Relaxed crystal structures

MgZrN2 (R3m), relaxed in r2SCAN:
{"group": "R3m", "cell": {"a": 3.253, "c": 31.81}, "sites": [["Zr", "3a", 0, 0, 0], ["Zr", "3a", 0, 0, 0.1719], ["Mg", "3a", 0, 0, 0.7608], ["Mg", "3a", 0, 0, 0.5883], ["N", "3a", 0, 0, 0.6989], ["N", "3a", 0, 0, 0.4627], ["N", "3a", 0, 0, 0.8724], ["N", "3a", 0, 0, 0.2907]]}

Li17Zr9N17 (P3m1), relaxed in r2SCAN:
{"group": "P3m1", "cell": {"a": 9.853, "c": 5.409}, "sites": [["Zr", "3d", 0.2212, 0.7788, 0.0042], ["Zr", "3d", 0.5543, 0.4457, 0], ["Zr", "3d", 0.886, 0.114, 0.9575], ["N", "1b", "1/3", "2/3", 0.2255], ["N", "1c", "2/3", "1/3", 0.2149], ["N", "6e", 0.3331, 0.0015, 0.2158], ["N", "3d", 0.1141, 0.8859, 0.776], ["N", "3d", 0.4446, 0.5554, 0.7736], ["N", "3d", 0.779, 0.221, 0.7649], ["Li", "1b", "1/3", "2/3", 0.6203], ["Li", "1c", "2/3", "1/3", 0.6036], ["Li", "6e", 0.3344, -0.0073, 0.6032], ["Li", "3d", 0.0997, 0.9003, 0.3948], ["Li", "3d", 0.4428, 0.5572, 0.3805], ["Li", "3d", 0.7816, 0.2184, 0.3751]]}

Li7Zr4N7 (P3m1), relaxed in r2SCAN:
{"group": "P3m1", "cell": {"a": 6.578, "c": 5.362}, "sites": [["Zr", "1b", "1/3", "2/3", 0.01], ["Zr", "3d", 0.8305, 0.1695, 0.9379], ["N", "3d", 0.5029, 0.4971, 0.1932], ["N", "3d", 0.1691, 0.8309, 0.7542], ["N", "1c", "2/3", "1/3", 0.7363], ["Li", "3d", 0.4862, 0.5138, 0.5723], ["Li", "3d", 0.1425, 0.8575, 0.3781], ["Li", "1c", "2/3", "1/3", 0.346]]}

Li17Zr9N17 (P3m1), relaxed in r2SCANh:
{"group": "P3m1", "cell": {"a": 9.836, "c": 5.395}, "sites": [["Zr", "3d", 0.2212, 0.7788, 0.0042], ["Zr", "3d", 0.5543, 0.4457, 0], ["Zr", "3d", 0.886, 0.114, 0.9586], ["N", "1b", "1/3", "2/3", 0.2255], ["N", "1c", "2/3", "1/3", 0.2142], ["N", "6e", 0.3332, 0.0016, 0.2155], ["N", "3d", 0.1142, 0.8858, 0.7766], ["N", "3d", 0.4445, 0.5555, 0.7743], ["N", "3d", 0.779, 0.221, 0.7653], ["Li", "1b", "1/3", "2/3", 0.6201], ["Li", "1c", "2/3", "1/3", 0.6031], ["Li", "6e", 0.3344, -0.0073, 0.6029], ["Li", "3d", 0.0997, 0.9003, 0.3962], ["Li", "3d", 0.4427, 0.5573, 0.3814], ["Li", "3d", 0.7815, 0.2185, 0.3759]]}

Li17Zr9N17 (Cm), relaxed in r2SCAN:
{"group": "Cm", "cell": {"a": 17.052, "b": 9.881, "c": 5.414, "beta": 90.11}, "sites": [["Zr", "2a", 0.2215, 0, 0.004], ["Zr", "4b", 0.8898, 0.3336, -0.0158], ["Zr", "2a", 0.5567, 0, -0.0042], ["Zr", "4b", 0.7247, 0.8313, -0.0196], ["Zr", "2a", 0.8879, 0, 0.957], ["Zr", "4b", 0.0615, 0.8257, 0.9831], ["N", "2a", 0.3346, 0, 0.2119], ["N", "2a", 0.6688, 0, 0.2065], ["N", "4b", 0.1705, 0.1741, 0.2022], ["N", "4b", 0.8354, 0.1666, 0.2028], ["N", "4b", 0.0021, 0.3334, 0.2125], ["N", "2a", 0.1106, 0, 0.7952], ["N", "4b", 0.9472, 0.1655, 0.7631], ["N", "2a", 0.446, 0, 0.7652], ["N", "4b", 0.7795, 0.6657, 0.7609], ["N", "2a", 0.7805, 0, 0.7528], ["N", "4b", 0.6111, 0.1685, 0.7633], ["Li", "2a", 0.012, 0, 0.5976], ["Li", "2a", 0.3323, 0, 0.6047], ["Li", "2a", 0.668, 0, 0.5989], ["Li", "4b", 0.1619, 0.1416, 0.5747], ["Li", "4b", 0.8338, 0.169, 0.5935], ["Li", "4b", 0.002, 0.3345, 0.6008], ["Li", "4b", 0.9432, 0.1702, 0.3716], ["Li", "2a", 0.4442, 0, 0.3745], ["Li", "4b", 0.7795, 0.6699, 0.3714], ["Li", "2a", 0.7813, 0, 0.3601], ["Li", "4b", 0.6156, 0.1675, 0.3739]]}

Li17Zr9N17 (R3m), relaxed in r2SCAN:
{"group": "R3m", "cell": {"a": 3.278, "c": 138.939}, "sites": [["Zr", "3a", 0, 0, 0.3432], ["Zr", "3a", 0, 0, 0.3845], ["Zr", "3a", 0, 0, 0.4235], ["Zr", "3a", 0, 0, 0.4625], ["Zr", "3a", 0, 0, 0.5016], ["Zr", "3a", 0, 0, 0.5407], ["Zr", "3a", 0, 0, 0.5797], ["Zr", "3a", 0, 0, 0.6188], ["Zr", "3a", 0, 0, 0.6579], ["N", "3a", 0, 0, 0.0007], ["N", "3a", 0, 0, 0.6875], ["N", "3a", 0, 0, 0.041], ["N", "3a", 0, 0, 0.0814], ["N", "3a", 0, 0, 0.1204], ["N", "3a", 0, 0, 0.1595], ["N", "3a", 0, 0, 0.1986], ["N", "3a", 0, 0, 0.2376], ["N", "3a", 0, 0, 0.2767], ["N", "3a", 0, 0, 0.3157], ["N", "3a", 0, 0, 0.7264], ["N", "3a", 0, 0, 0.7655], ["N", "3a", 0, 0, 0.8045], ["N", "3a", 0, 0, 0.8436], ["N", "3a", 0, 0, 0.8827], ["N", "3a", 0, 0, 0.9217], ["N", "3a", 0, 0, 0.9608], ["Li", "3a", 0, 0, 0.0239], ["Li", "3a", 0, 0, 0.3635], ["Li", "3a", 0, 0, 0.7036], ["Li", "3a", 0, 0, 0.0661], ["Li", "3a", 0, 0, 0.1052], ["Li", "3a", 0, 0, 0.1442], ["Li", "3a", 0, 0, 0.1833], ["Li", "3a", 0, 0, 0.2224], ["Li", "3a", 0, 0, 0.2614], ["Li", "3a", 0, 0, 0.3005], ["Li", "3a", 0, 0, 0.7418], ["Li", "3a", 0, 0, 0.7809], ["Li", "3a", 0, 0, 0.8199], ["Li", "3a", 0, 0, 0.859], ["Li", "3a", 0, 0, 0.8981], ["Li", "3a", 0, 0, 0.9371], ["Li", "3a", 0, 0, 0.9762]]}
